Relaxed structures from a DFT study of a free-standing (001) film of 4 cation layers cut from polar orthorhombic (Pca21) Hf0.5Zr0.5O2; polar axis c, Hf and Zr in alternate planes, with 1 × (OH⁻ added on the positive face and H⁺ added on the negative face) per 26 Å² cell

They can include metastable forms, forms that only their symmetry keeps from distorting, and reference structures, such as a clean host or a free molecule. Many lattices were held, and may come from another functional. Learned potentials proposed many of the starting structures, and made any amorphous part.

A film (2 H, 4 Hf, 17 O and 4 Zr atoms), relaxed in r2SCAN+rVV10:
27
Lattice="5.0381 0 0 -0.0016 5.2489 0 0 0 24.8" pbc="T T F"
H 3.613 4.747 6.999
O 2.889 4.084 7.086
O 4.747 0.686 7.692
O 0.655 3.133 8.162
Zr 3.885 2.469 8.342
Hf 1.327 4.968 8.368
O 2.406 1.228 9.324
O 2.858 3.885 9.608
O 4.624 1.977 10.306
O 0.496 4.673 10.291
Zr 1.408 2.786 10.741
Hf 3.698 0.158 10.822
O 2.319 1.346 11.967
O 2.757 3.994 12.09
O 4.647 0.625 12.717
O 0.449 3.251 12.68
Zr 3.748 2.45 13.278
Hf 1.312 5.017 13.348
O 2.353 1.233 14.462
O 2.769 3.851 14.587
O 0.378 4.555 15.246
O 4.74 1.907 15.253
Hf 3.592 0.196 15.758
Zr 1.518 2.686 15.843
O 2.457 1.405 16.978
O 2.723 4.092 17.135
H 2.325 4.664 17.801

A film (2 H, 4 Hf, 17 O and 4 Zr atoms), relaxed in r2SCAN+rVV10:
27
Lattice="5.0381 0 0 -0.0016 5.2489 0 0 0 24.8" pbc="T T F"
H 1.425 2.015 7.004
O 2.129 1.342 7.128
O 0.368 3.312 7.765
O 4.427 0.54 8.178
Zr 3.745 2.352 8.384
Hf 1.183 5.091 8.434
O 2.68 3.892 9.392
O 2.208 1.253 9.659
O 0.406 4.609 10.346
O 4.544 2.044 10.356
Hf 3.642 0.179 10.812
Zr 1.356 2.785 10.868
O 2.731 4.004 12.029
O 2.305 1.353 12.149
O 4.633 0.629 12.719
O 0.432 3.261 12.794
Hf 1.324 5.074 13.345
Zr 3.761 2.402 13.403
O 2.706 3.89 14.527
O 2.272 1.214 14.646
O 4.657 1.913 15.336
O 0.298 4.543 15.282
Hf 3.536 0.087 15.872
Zr 1.471 2.84 15.851
O 2.6 4.037 17.037
O 2.457 1.455 17.194
H 2.887 2.074 17.796

A film (2 H, 4 Hf, 17 O and 4 Zr atoms), relaxed in r2SCAN+rVV10:
27
Lattice="5.0381 0 0 -0.0016 5.2489 0 0 0 24.7" pbc="T T F"
H 3.585 4.754 6.984
O 2.859 4.094 7.072
O 4.72 0.692 7.693
O 0.629 3.145 8.158
Zr 3.862 2.475 8.34
Hf 1.307 4.976 8.361
O 2.375 1.238 9.334
O 2.832 3.896 9.589
O 4.599 1.985 10.299
O 0.473 4.68 10.295
Zr 1.386 2.796 10.742
Hf 3.672 0.163 10.814
O 2.279 1.344 11.994
O 2.728 3.992 12.053
O 4.6 0.634 12.71
O 0.411 3.267 12.684
Zr 3.744 2.433 13.337
Hf 1.308 5.065 13.28
O 2.679 3.897 14.488
O 2.253 1.23 14.553
O 0.273 4.551 15.204
O 4.636 1.934 15.288
Hf 3.514 0.103 15.802
Zr 1.447 2.852 15.797
O 2.574 4.061 16.98
O 2.44 1.47 17.126
H 2.879 2.094 17.716
